Relaxed crystal structures

CuMn2F9 (P-3m1), relaxed in r2SCAN:
{"group": "P-3m1", "cell": {"a": 5.347, "c": 6.573}, "sites": [["Cu", "1a", 0, 0, 0], ["Mn", "2d", "1/3", "2/3", 0.3307], ["F", "3f", 0.5, 0, 0.5], ["F", "6i", 0.1708, 0.8292, 0.1749]]}

CoGa2F9 (C2/m), relaxed in r2SCAN:
{"group": "C2/m", "cell": {"a": 9.235, "b": 5.348, "c": 6.54, "beta": 90.26}, "sites": [["Co", "2a", 0, 0, 0], ["Ga", "4i", 0.3324, 0, 0.3348], ["F", "2d", 0, 0.5, 0.5], ["F", "4f", 0.25, 0.25, 0.5], ["F", "4i", 0.1548, 0, 0.1799], ["F", "8j", 0.0942, 0.2538, 0.8375]]}

Cu2CoF9 (P-3m1), relaxed in r2SCAN:
{"group": "P-3m1", "cell": {"a": 5.317, "c": 6.438}, "sites": [["Cu", "2d", "1/3", "2/3", 0.3347], ["Co", "1a", 0, 0, 0], ["F", "3f", 0.5, 0, 0.5], ["F", "6i", 0.1674, 0.8326, 0.1642]]}

CuGeF6 (I4/mmm), relaxed in r2SCAN:
{"group": "I4/mmm", "cell": {"a": 5.281, "c": 7.934}, "sites": [["Cu", "2a", 0, 0, 0], ["Ge", "2b", 0, 0, 0.5], ["F", "4e", 0, 0, 0.2782], ["F", "8h", 0.2566, 0.2566, 0]]}

CrTi2F9 (P-3m1), relaxed in r2SCAN:
{"group": "P-3m1", "cell": {"a": 5.546, "c": 6.579}, "sites": [["Cr", "1a", 0, 0, 0], ["Ti", "2d", "1/3", "2/3", 0.33], ["F", "3f", 0.5, 0, 0.5], ["F", "6i", 0.1628, 0.8372, 0.1657]]}

CrTi2F9 (Cm), relaxed in r2SCAN+U:
{"group": "Cm", "cell": {"a": 9.571, "b": 5.466, "c": 6.795, "beta": 90.66}, "sites": [["Cr", "2a", 0, 0, 0], ["Ti", "2a", 0.3324, 0, 0.3284], ["Ti", "2a", 0.6656, 0, 0.6708], ["F", "2a", 0.1677, 0, 0.1612], ["F", "2a", 0.4911, 0, 0.5019], ["F", "2a", 0.8381, 0, 0.8375], ["F", "4b", 0.0817, 0.2491, 0.8399], ["F", "4b", 0.2446, 0.2552, 0.4971], ["F", "4b", 0.4213, 0.2556, 0.1621]]}

CoAl2F9 (P-3m1), relaxed in r2SCAN:
{"group": "P-3m1", "cell": {"a": 5.176, "c": 6.382}, "sites": [["Co", "1a", 0, 0, 0], ["Al", "2d", "1/3", "2/3", 0.341], ["F", "3f", 0.5, 0, 0.5], ["F", "6i", 0.1709, 0.8291, 0.1756]]}

Sc2CrF9 (P-3m1), relaxed in r2SCAN:
{"group": "P-3m1", "cell": {"a": 5.587, "c": 6.848}, "sites": [["Cr", "1a", 0, 0, 0], ["Sc", "2d", "1/3", "2/3", 0.3257], ["F", "3f", 0.5, 0, 0.5], ["F", "6i", 0.1613, 0.8387, 0.1594]]}

GaTi2F9 (P-3m1), relaxed in r2SCAN:
{"group": "P-3m1", "cell": {"a": 5.478, "c": 6.716}, "sites": [["Ga", "1a", 0, 0, 0], ["Ti", "2d", "1/3", "2/3", 0.3286], ["F", "3f", 0.5, 0, 0.5], ["F", "6i", 0.1625, 0.8375, 0.1611]]}
